Relaxed structures from a DFT study of interstitial Si near the interface of SiO2 on Si3N4

They can include metastable forms and reference structures, such as a clean host or a free molecule. Learned potentials proposed many of the starting structures, and made any amorphous part.

A periodic cell (H11N81O75Si98, charge -1, net moment 1 μB), relaxed in HSE06:
265
Lattice="11.3 0 0 0 11.3 0 0.0291 0.0511 25.4063" pbc="T T T"
O 6.258 10.096 0.145
Si 6.831 8.579 0.211
O 8.972 5.839 0.302
N 1.775 6.425 0.306
Si 3.189 9.683 0.321
N 10.691 7.809 0.411
O 10.451 10.517 0.382
Si 9.597 2.141 0.725
O 4.986 5.841 0.733
N 4.157 8.302 0.782
N 1.648 9.234 0.891
O 11.041 2.851 0.951
Si 6.099 4.696 1.028
Si 1.12 1.943 1.075
N 3.745 11.078 1.138
N 8.251 2.985 1.278
Si 3.45 3.75 1.304
Si 5.474 10.835 1.319
Si 9.978 6.532 1.357
N 6.244 0.95 1.667
O 2.534 2.461 1.665
N 5.061 3.422 1.693
N 6.584 7.89 1.774
N 9.245 0.793 1.914
N 11.183 5.427 1.931
Si 1.498 6.06 1.916
Si 10.604 11.047 1.943
Si 7.744 1.515 2.123
N 0.654 0.811 2.248
N 2.679 4.887 2.298
Si 4.992 8.331 2.348
N 7.082 5.185 2.359
Si 1.307 9.144 2.603
Si 5.491 2.091 2.747
Si 8.004 3.814 2.778
N 9.092 6.99 2.816
N 5.175 9.958 2.816
Si 7.339 6.822 2.869
N 10.978 9.691 2.913
Si 3.734 10.94 2.946
N 1.473 7.472 2.994
H 10.275 8.961 2.965
N 7.048 2.492 3.438
Si 10.959 4.546 3.394
H 3.528 6.833 3.385
N 4.333 7.388 3.619
N 2.359 10.114 3.603
N 4.298 1.191 3.67
N 0.846 3.346 3.711
N 9.476 3.763 3.671
Si 2.347 4.161 3.816
Si 0.696 1.614 3.881
H 9.685 1.375 4.116
N 11.137 5.977 4.538
Si 9.599 6.632 4.454
N 6.715 7.194 4.467
N 10.531 1.096 4.582
Si 1.347 6.875 4.631
N 2.365 5.582 4.694
N 3.413 3.468 4.946
N 1.96 1.088 4.951
Si 3.53 1.82 5.147
N 8.449 5.439 5.122
Si 5.151 7.096 5.099
Si 1.921 10.669 5.24
H 7.381 2.383 5.437
Si 9.066 3.896 5.391
N 9.054 7.8 5.557
Si 7.687 6.742 5.799
Si 3.282 4.924 5.928
Si 10.447 0.18 5.997
N 4.846 5.579 5.991
N 1.969 7.732 5.996
N 0.461 10.296 6.026
N 8.119 2.669 6.079
H 11.06 4.746 6.061
N 3.163 10.215 6.336
N 10.381 4.08 6.414
N 9.044 10.606 6.41
N 5.003 8.21 6.452
H 5.652 10.752 6.494
N 4.252 1.602 6.718
Si 3.349 8.55 6.745
Si 8.995 8.921 6.773
Si 4.379 11.204 7.06
N 2.282 5.168 7.324
N 6.961 6.579 7.32
Si 5.779 5.284 7.436
N 10.803 0.86 7.469
Si 1.772 6.83 7.514
N 7.442 9.25 7.534
Si 7.626 2.588 7.729
N 6.139 3.589 7.729
Si 6.213 8.148 7.768
Si 0.565 10.694 7.761
Si 10.843 6.84 7.935
Si 8.092 10.839 7.861
Si 4.707 2.638 8.15
Si 10.371 4.023 8.083
N 9.984 8.304 8.061
N 7.098 0.947 8.161
N 3.063 7.697 8.245
N 1.789 0.471 8.321
N 0.58 3.27 8.416
Si 0.525 1.605 8.552
N 9.054 3.051 8.66
Si 1.965 4.191 8.688
N 4.875 5.635 8.824
N 4.385 11.015 8.762
N 3.299 3.219 8.938
N 10.501 5.523 8.991
Si 10.471 9.512 9.212
Si 5.807 0.513 9.336
N 9.075 10.56 9.303
Si 4.211 7.104 9.401
N 5.547 8.231 9.403
H 5.271 5.132 9.61
Si 2.787 11.15 9.576
N 5.155 1.993 9.774
N 2.256 9.682 10.019
N 11.099 1.379 10.1
Si 9.688 2.485 10.19
N 1.635 4.981 10.202
N 6.597 10.733 10.337
Si 3.611 2.441 10.482
Si 11.21 5.203 10.564
Si 8.257 11.195 10.635
N 10.981 8.797 10.703
N 2.494 1.173 10.829
Si 5.907 9.213 10.793
H 8.859 7.218 10.891
N 8.507 1.591 10.991
N 3.844 6.57 11.009
N 10.252 3.876 11.051
Si 1.301 9.282 11.266
Si 0.735 0.913 11.429
Si 2.888 5.139 11.369
Si 10.028 7.681 11.646
N 3.683 3.628 11.75
N 11.121 6.35 11.875
O 7.093 8.787 11.871
N 4.559 9.203 11.926
H 10.452 3.613 12.007
N 0.919 10.683 12.244
Si 3.764 7.716 12.287
N 8.754 10.797 12.255
N 2.033 8.09 12.38
Si 9.097 1.163 12.557
N 10.787 1.603 12.681
O 2.186 5.496 12.8
O 5.668 4.788 12.938
Si 1.131 6.725 12.926
Si 7.45 9.979 12.958
N 6.106 11.108 13.038
N 9.649 8.287 13.225
Si 4.555 3.623 13.267
Si 4.638 10.266 13.302
H 10.14 9.161 13.385
O 3.267 11.1 13.506
O 5.412 2.299 13.594
O 8.046 1.678 13.703
N 4.67 7.092 13.738
Si 1.698 10.729 13.746
O 7.505 6.815 13.844
Si 6.054 6.038 13.882
Si 6.505 1.189 13.958
Si 0.155 1.88 14.189
O 1.214 3.095 14.216
Si 8.48 8.003 14.443
O 0.825 6.937 14.52
O 0.979 0.567 14.63
O 3.625 3.798 14.641
N 7.604 9.483 14.615
O 1.504 9.459 14.698
N 4.877 9.576 14.895
Si 4.526 7.95 15.228
O 10.303 2.192 15.255
O 6.255 5.236 15.294
Si 2.275 3.32 15.429
O 6.398 0.567 15.472
Si 1.535 8.056 15.456
Si 6.318 10.219 15.597
O 3.058 7.667 15.82
O 9.18 7.768 15.886
O 2.451 1.901 16.259
O 5.617 7.429 16.343
O 1.541 4.374 16.476
Si 6.353 6.017 16.693
Si 10.277 1.996 16.843
O 10.505 5.782 16.827
O 0.84 8.251 16.899
O 8.784 1.542 17.183
Si 9.328 6.824 17.184
O 6.216 9.982 17.217
O 0.121 0.966 17.299
O 7.839 6.174 17.321
Si 1.728 0.901 17.368
Si 0.222 4.674 17.411
O 1.999 10.579 17.501
O 10.607 3.366 17.595
O 5.525 5.12 17.715
Si 1.238 9.262 18.108
O 4.719 2.787 18.371
Si 7.996 1.78 18.558
O 7.311 3.247 18.605
O 9.695 7.543 18.609
Si 5.867 10.763 18.591
O 4.413 0.156 18.74
O 6.855 0.702 18.726
O 2.301 1.569 18.733
Si 5.834 3.909 18.715
O 11.121 9.722 18.756
O 0.608 5.121 18.903
Si 3.865 1.634 19.122
O 2.091 8.398 19.216
Si 9.997 8.849 19.531
O 9.07 1.467 19.715
O 8.574 9.566 19.768
O 6.049 9.816 19.903
O 5.736 4.617 20.156
O 3.808 6.534 20.201
Si 0.744 4.952 20.499
Si 2.492 7.454 20.488
O 3.943 2.089 20.67
O 1.844 3.785 20.715
Si 7.373 9.811 20.839
O 1.308 6.419 20.95
O 10.599 8.721 21.049
Si 4.818 5.584 21.061
Si 8.965 0.95 21.241
O 10.659 4.5 21.273
Si 3.13 3.205 21.503
O 7.662 11.289 21.492
O 10.233 11.329 21.616
O 2.875 8.429 21.736
O 5.761 6.52 21.947
O 8.949 2.367 22.026
O 3.992 4.504 21.95
O 7.264 8.672 21.986
Si 10.833 9.926 22.14
Si 10.042 3.502 22.436
O 1.111 10.237 22.361
O 2.647 2.413 22.803
Si 6.788 7.365 22.846
O 11.273 2.623 22.979
Si 2.177 9.186 22.973
O 8.047 6.418 23.235
O 10.13 9.447 23.508
Si 1.39 2.879 23.677
O 9.319 4.279 23.656
O 1.427 4.558 23.729
O 1.258 8.136 23.799
O 3.654 6.48 23.978
O 3.195 9.817 24.074
Si 8.296 5.292 24.387
N 6.079 7.746 24.356
Si 2.518 5.445 24.558
H 9.516 1.678 24.767
O 1.469 1.831 24.91
O 6.898 4.664 24.965
Si 4.682 7.104 25.105
Si 9.93 9.217 25.092
O 3.318 4.168 25.163
O 8.402 8.838 25.31
Si 1.054 7.955 25.388

A periodic cell (H11N81O75Si98, charge -2), relaxed in HSE06:
265
Lattice="11.3 0 0 0 11.3 0 0.0291 0.0511 25.4063" pbc="T T T"
O 6.257 10.095 0.134
Si 6.829 8.578 0.212
O 8.984 5.832 0.296
N 1.772 6.418 0.315
Si 3.189 9.679 0.322
N 10.689 7.8 0.416
O 10.45 10.511 0.392
Si 9.593 2.139 0.724
O 4.991 5.832 0.721
N 4.16 8.303 0.783
O 11.042 2.843 0.927
N 1.648 9.232 0.887
Si 6.102 4.685 1.026
Si 1.118 1.939 1.077
N 3.744 11.079 1.127
N 8.252 2.99 1.276
Si 3.446 3.747 1.309
Si 5.475 10.843 1.306
Si 9.98 6.518 1.374
N 6.243 0.958 1.647
O 2.539 2.449 1.654
N 5.058 3.417 1.68
N 6.58 7.886 1.769
N 9.237 0.79 1.899
Si 1.496 6.048 1.93
N 11.184 5.418 1.951
Si 10.6 11.052 1.959
Si 7.742 1.52 2.12
N 0.654 0.81 2.249
N 2.679 4.877 2.301
N 7.08 5.177 2.35
Si 5.003 8.341 2.354
Si 1.311 9.142 2.603
Si 5.491 2.091 2.738
Si 8.012 3.814 2.792
N 9.076 6.992 2.806
N 5.184 9.974 2.803
Si 7.333 6.81 2.865
N 10.983 9.684 2.912
Si 3.738 10.948 2.941
N 1.512 7.475 2.998
H 10.279 8.958 2.982
N 7.04 2.491 3.425
H 3.374 7.132 3.425
Si 10.95 4.562 3.461
N 4.321 7.41 3.616
N 2.368 10.114 3.597
N 4.298 1.196 3.663
N 0.846 3.345 3.697
N 9.469 3.766 3.68
Si 2.339 4.164 3.825
Si 0.689 1.626 3.888
H 9.689 1.541 4.232
N 6.681 7.17 4.445
N 11.126 6.039 4.5
Si 9.584 6.653 4.458
N 10.52 1.077 4.56
Si 1.33 6.873 4.646
N 2.351 5.582 4.703
N 1.962 1.087 4.944
N 3.409 3.472 4.951
Si 3.527 1.825 5.146
N 8.459 5.453 5.129
Si 5.125 7.09 5.093
Si 1.92 10.672 5.235
H 7.307 2.444 5.431
Si 9.118 3.907 5.446
N 8.99 7.86 5.504
Si 7.67 6.747 5.779
Si 3.265 4.928 5.937
Si 10.437 0.187 5.992
N 4.831 5.581 5.995
N 1.96 7.729 6.013
N 0.455 10.302 6.01
N 8.075 2.682 6.052
N 3.156 10.216 6.337
N 10.447 4.017 6.351
N 4.993 8.213 6.448
N 9.038 10.614 6.415
H 5.645 10.753 6.49
H 10.507 6.306 6.637
N 4.247 1.604 6.719
Si 3.342 8.551 6.749
Si 8.978 8.924 6.767
Si 4.374 11.207 7.058
N 2.301 5.181 7.347
N 6.951 6.589 7.308
Si 5.776 5.287 7.431
N 10.804 0.85 7.47
N 7.429 9.262 7.539
Si 1.778 6.835 7.551
Si 7.638 2.598 7.711
N 6.133 3.595 7.733
Si 0.56 10.695 7.748
Si 6.207 8.152 7.76
Si 10.821 6.829 7.949
Si 8.086 10.848 7.858
Si 10.387 4.009 7.96
N 9.97 8.308 8.058
N 7.093 0.951 8.164
Si 4.71 2.645 8.151
N 1.784 0.461 8.326
N 3.069 7.713 8.261
N 0.582 3.258 8.437
Si 0.52 1.603 8.552
N 9.053 3.051 8.651
Si 1.956 4.184 8.684
N 4.884 5.642 8.829
N 4.385 11.016 8.761
N 3.3 3.221 8.942
N 10.504 5.499 8.981
Si 10.462 9.512 9.198
Si 5.808 0.517 9.332
N 9.07 10.564 9.303
Si 4.217 7.107 9.403
N 5.55 8.235 9.406
H 5.287 5.138 9.611
Si 2.788 11.148 9.575
N 5.153 1.992 9.78
N 2.276 9.681 10.042
N 11.089 1.368 10.101
Si 9.681 2.501 10.164
N 1.637 4.98 10.203
N 6.592 10.742 10.347
Si 3.607 2.44 10.477
Si 11.201 5.185 10.536
Si 8.256 11.207 10.629
N 10.982 8.795 10.693
N 2.491 1.172 10.833
Si 5.908 9.217 10.788
H 8.857 7.219 10.883
N 8.508 1.599 10.99
N 3.846 6.57 11.014
N 10.25 3.869 11.057
Si 1.297 9.282 11.265
Si 0.731 0.913 11.42
Si 2.885 5.138 11.364
Si 10.034 7.673 11.63
N 3.683 3.626 11.753
N 11.12 6.341 11.865
O 7.091 8.788 11.873
N 4.563 9.2 11.933
H 10.452 3.605 12.011
N 0.91 10.682 12.246
Si 3.758 7.716 12.284
N 8.753 10.804 12.253
N 2.028 8.09 12.387
Si 9.097 1.171 12.548
N 10.787 1.601 12.686
O 2.19 5.496 12.802
O 5.673 4.786 12.941
Si 1.125 6.717 12.915
Si 7.451 9.984 12.95
N 6.104 11.108 13.047
N 9.655 8.285 13.214
Si 4.555 3.623 13.262
Si 4.637 10.263 13.302
H 10.13 9.17 13.358
O 3.263 11.092 13.516
O 5.413 2.302 13.605
O 8.048 1.681 13.705
N 4.671 7.091 13.742
Si 1.69 10.726 13.743
O 7.508 6.814 13.844
Si 6.056 6.04 13.879
Si 6.508 1.192 13.959
Si 0.157 1.877 14.185
O 1.217 3.092 14.218
Si 8.486 8.005 14.43
O 0.821 6.929 14.517
O 0.983 0.568 14.636
O 3.628 3.799 14.645
N 7.61 9.484 14.61
O 1.488 9.461 14.703
N 4.88 9.575 14.9
Si 4.526 7.95 15.228
O 10.312 2.196 15.261
O 6.26 5.24 15.295
Si 2.279 3.319 15.426
Si 1.529 8.052 15.447
O 6.405 0.569 15.476
Si 6.325 10.22 15.589
O 3.054 7.671 15.816
O 9.182 7.765 15.879
O 2.456 1.901 16.262
O 5.607 7.427 16.354
O 1.542 4.371 16.478
Si 6.353 6.019 16.692
Si 10.284 1.994 16.845
O 10.501 5.775 16.827
O 0.84 8.243 16.898
O 8.791 1.54 17.185
Si 9.328 6.826 17.178
O 6.229 9.98 17.213
O 0.127 0.963 17.304
O 7.839 6.179 17.324
Si 1.734 0.896 17.364
Si 0.224 4.672 17.41
O 2.002 10.573 17.5
O 10.612 3.362 17.604
O 5.532 5.113 17.713
Si 1.242 9.254 18.104
O 4.727 2.781 18.373
Si 8.005 1.775 18.56
O 7.319 3.242 18.61
O 9.699 7.542 18.604
Si 5.876 10.759 18.587
O 4.421 0.151 18.738
O 6.86 0.7 18.728
O 2.308 1.56 18.732
Si 5.841 3.905 18.716
O 11.128 9.715 18.759
O 0.612 5.123 18.901
Si 3.871 1.628 19.122
O 2.097 8.391 19.213
Si 10.002 8.844 19.533
O 9.078 1.457 19.715
O 8.578 9.563 19.765
O 6.056 9.812 19.899
O 5.743 4.615 20.155
O 3.812 6.528 20.198
Si 0.748 4.947 20.496
Si 2.496 7.449 20.489
O 3.947 2.084 20.669
O 1.853 3.784 20.703
Si 7.378 9.805 20.839
O 1.312 6.415 20.948
Si 4.823 5.582 21.062
O 10.597 8.713 21.052
Si 8.973 0.942 21.244
O 10.664 4.492 21.265
Si 3.132 3.202 21.503
O 7.665 11.284 21.49
O 10.237 11.316 21.616
O 2.877 8.423 21.736
O 3.999 4.498 21.946
O 5.766 6.52 21.941
O 8.958 2.361 22.021
O 7.268 8.665 21.983
Si 10.835 9.914 22.15
Si 10.049 3.498 22.437
O 1.114 10.223 22.357
O 2.647 2.411 22.799
Si 6.79 7.361 22.852
O 11.284 2.621 22.972
Si 2.178 9.174 22.979
O 8.049 6.414 23.234
O 10.134 9.441 23.517
O 9.321 4.28 23.643
Si 1.395 2.878 23.685
O 1.431 4.558 23.722
O 1.258 8.125 23.803
O 3.65 6.48 23.98
O 3.198 9.81 24.071
Si 8.3 5.288 24.392
N 6.075 7.745 24.352
Si 2.514 5.444 24.568
H 9.502 1.684 24.762
O 1.474 1.823 24.907
O 6.9 4.659 24.955
Si 4.68 7.102 25.111
Si 9.931 9.211 25.107
O 3.311 4.163 25.164
O 8.399 8.833 25.297
Si 1.051 7.947 25.397

A periodic cell (H11N81O75Si97), relaxed in r2SCAN:
264
Lattice="11.3 0 0 0 11.3 0 0.0291 0.0511 25.4063" pbc="T T T"
O 6.268 10.104 0.143
Si 6.845 8.588 0.242
N 1.78 6.452 0.308
Si 3.187 9.697 0.315
O 10.482 10.555 0.331
O 8.94 5.883 0.356
N 10.688 7.834 0.415
Si 9.594 2.193 0.675
O 4.962 5.888 0.772
N 4.158 8.326 0.81
O 11.046 2.889 0.932
N 1.646 9.239 0.883
Si 1.127 1.969 1.045
Si 6.086 4.758 1.059
N 3.746 11.106 1.106
N 8.251 3.034 1.253
Si 3.452 3.787 1.291
Si 5.478 10.867 1.293
Si 9.971 6.581 1.385
N 6.239 0.992 1.621
O 2.536 2.495 1.645
N 5.059 3.465 1.701
N 9.243 0.825 1.849
N 6.598 7.923 1.828
N 11.184 5.467 1.923
Si 1.506 6.1 1.921
Si 10.604 11.082 1.895
Si 7.745 1.544 2.078
N 0.665 0.836 2.219
N 2.69 4.928 2.295
N 7.064 5.233 2.415
Si 4.997 8.366 2.373
Si 1.287 9.15 2.586
Si 5.492 2.118 2.722
Si 7.991 3.841 2.758
N 5.18 10.002 2.808
Si 7.346 6.872 2.946
N 9.104 7.024 2.894
N 10.963 9.727 2.871
Si 3.734 10.969 2.901
H 10.252 9.009 2.965
N 1.458 7.494 3.051
N 7.052 2.507 3.415
Si 10.96 4.552 3.351
H 3.569 6.863 3.457
N 2.366 10.13 3.55
N 4.29 1.21 3.63
N 9.463 3.807 3.643
N 0.869 3.38 3.69
N 4.372 7.428 3.682
Si 0.712 1.65 3.834
Si 2.374 4.204 3.808
H 9.7 1.668 4.018
N 10.481 1.228 4.475
N 11.14 5.923 4.545
Si 9.629 6.624 4.519
N 6.771 7.272 4.599
N 2.414 5.622 4.715
Si 1.295 6.841 4.688
N 1.955 1.098 4.934
N 3.444 3.471 4.915
Si 3.536 1.819 5.105
Si 1.88 10.668 5.143
N 8.482 5.448 5.224
Si 5.169 7.129 5.178
H 7.4 2.391 5.39
Si 9.102 3.891 5.369
N 0.318 10.353 5.723
Si 10.287 0.273 5.823
N 9.211 7.735 5.762
H 11.232 4.524 5.863
Si 3.32 4.899 5.923
Si 7.751 6.759 5.927
N 8.147 2.651 6.038
N 4.875 5.567 6.011
N 1.64 7.58 6.23
N 8.871 10.679 6.24
N 10.516 3.941 6.279
N 2.995 10.081 6.355
H 5.555 10.633 6.448
N 4.864 8.144 6.623
N 4.225 1.517 6.68
Si 9.172 9.052 6.751
Si 3.122 8.395 6.896
Si 4.275 11.095 7.005
N 2.278 4.995 7.291
N 10.668 0.744 7.391
N 6.96 6.564 7.41
Si 0.356 10.527 7.433
Si 5.773 5.266 7.469
N 7.582 9.156 7.635
Si 7.663 2.621 7.685
N 6.148 3.563 7.713
Si 1.523 6.496 7.69
Si 6.21 8.126 7.84
Si 8.044 10.859 7.792
Si 10.591 4.066 7.933
N 10.626 9.151 7.9
N 7.088 0.956 8.139
Si 4.743 2.562 8.121
N 1.509 0.096 8.365
N 0.637 3.086 8.37
N 2.813 7.485 8.385
Si 0.404 1.422 8.522
N 9.137 3.177 8.554
N 11.266 5.693 8.584
Si 2.008 4.026 8.674
N 4.296 10.989 8.715
N 3.344 3.094 8.912
N 4.848 5.595 8.856
Si 5.746 0.464 9.293
N 5.474 8.223 9.439
N 8.983 10.635 9.354
Si 4.14 7.04 9.46
Si 10.189 9.502 9.482
H 5.266 5.101 9.64
Si 2.709 11.018 9.562
N 5.194 1.944 9.784
N 11.008 1.363 10.088
Si 9.69 2.599 10.119
N 2.349 9.539 10.121
N 1.797 4.847 10.206
N 6.534 10.729 10.328
Si 0.133 5.316 10.356
Si 3.631 2.362 10.476
Si 8.139 0.034 10.666
N 2.434 1.125 10.73
N 10.295 4.077 10.793
N 10.92 8.813 10.798
Si 5.884 9.198 10.833
H 8.872 7.142 10.924
N 8.486 1.729 10.971
N 3.881 6.522 11.089
Si 1.33 9.258 11.339
Si 0.68 0.93 11.419
Si 2.97 5.055 11.424
Si 10.032 7.603 11.707
N 3.731 3.528 11.78
H 10.222 4.118 11.803
N 11.222 6.351 11.785
O 7.133 8.814 11.862
N 4.58 9.183 11.993
N 0.89 10.692 12.238
N 8.719 10.889 12.234
Si 3.787 7.692 12.346
N 2.05 8.067 12.441
Si 9.095 1.257 12.542
N 10.786 1.688 12.653
O 2.212 5.436 12.823
Si 1.173 6.675 12.942
O 5.661 4.775 12.976
Si 7.462 10.004 12.972
N 6.109 11.124 13.06
Si 4.571 3.59 13.318
N 9.655 8.221 13.263
Si 4.64 10.274 13.349
H 10.238 9.028 13.471
O 3.241 11.081 13.523
O 8.052 1.734 13.71
O 5.42 2.284 13.69
N 4.664 7.082 13.797
Si 1.659 10.745 13.76
Si 6.043 6.023 13.93
O 7.492 6.806 13.851
Si 6.533 1.19 14.006
Si 0.15 1.947 14.179
O 1.231 3.138 14.218
O 0.809 6.9 14.523
Si 8.463 7.983 14.476
O 0.945 0.608 14.604
N 7.618 9.482 14.618
O 3.635 3.813 14.675
O 1.397 9.465 14.69
N 4.888 9.592 14.939
O 10.302 2.256 15.254
O 6.262 5.238 15.344
Si 4.515 7.967 15.275
O 6.457 0.554 15.511
Si 2.278 3.333 15.455
Si 1.488 8.058 15.457
Si 6.345 10.211 15.642
O 3.023 7.716 15.821
O 9.159 7.765 15.918
O 2.446 1.895 16.252
O 5.6 7.439 16.389
O 1.544 4.386 16.503
Si 6.339 6.026 16.746
Si 10.274 2.012 16.845
O 10.485 5.769 16.831
O 0.792 8.24 16.9
O 8.776 1.565 17.174
Si 9.322 6.819 17.222
O 0.109 0.954 17.265
O 6.246 9.966 17.255
Si 1.717 0.893 17.363
Si 0.22 4.683 17.438
O 7.826 6.182 17.374
O 1.991 10.568 17.473
O 10.629 3.358 17.636
O 5.489 5.142 17.758
Si 1.219 9.261 18.101
O 4.706 2.789 18.358
Si 7.992 1.8 18.558
O 7.3 3.266 18.601
O 9.709 7.545 18.634
Si 5.868 10.772 18.617
O 4.404 0.156 18.735
O 6.85 0.72 18.734
O 2.283 1.562 18.732
Si 5.815 3.913 18.736
O 11.109 9.747 18.749
O 0.592 5.17 18.921
Si 3.852 1.637 19.117
O 2.079 8.395 19.203
Si 9.999 8.868 19.541
O 9.072 1.492 19.714
O 8.571 9.58 19.782
O 6.042 9.836 19.937
O 5.724 4.604 20.188
O 3.816 6.549 20.203
Si 0.733 4.982 20.518
Si 2.494 7.468 20.487
O 3.937 2.11 20.66
O 1.826 3.801 20.709
Si 7.375 9.834 20.863
O 1.315 6.439 20.981
Si 4.815 5.598 21.08
O 10.62 8.747 21.05
Si 8.963 0.986 21.247
O 10.644 4.544 21.297
Si 3.12 3.226 21.496
O 7.663 11.318 21.504
O 10.236 0.065 21.621
O 2.881 8.46 21.722
O 8.929 2.407 22.031
O 3.967 4.531 21.969
O 5.767 6.531 21.969
O 7.268 8.697 22.017
Si 10.834 9.957 22.14
O 1.111 10.271 22.381
Si 10.024 3.537 22.453
O 2.638 2.426 22.792
Si 6.793 7.385 22.867
O 11.257 2.643 22.976
Si 2.176 9.201 22.963
O 8.066 6.452 23.259
O 10.106 9.452 23.491
Si 1.38 2.896 23.659
O 9.321 4.302 23.704
O 1.418 4.581 23.725
O 1.247 8.143 23.78
O 3.655 6.518 23.976
O 3.206 9.808 24.071
Si 8.294 5.33 24.42
N 6.09 7.753 24.389
Si 2.516 5.472 24.544
H 9.515 1.738 24.717
O 1.468 1.836 24.887
O 6.881 4.726 24.994
O 3.332 4.203 25.15
Si 4.674 7.135 25.117
Si 9.933 9.243 25.079
Si 1.046 7.969 25.369
O 8.415 8.863 25.352
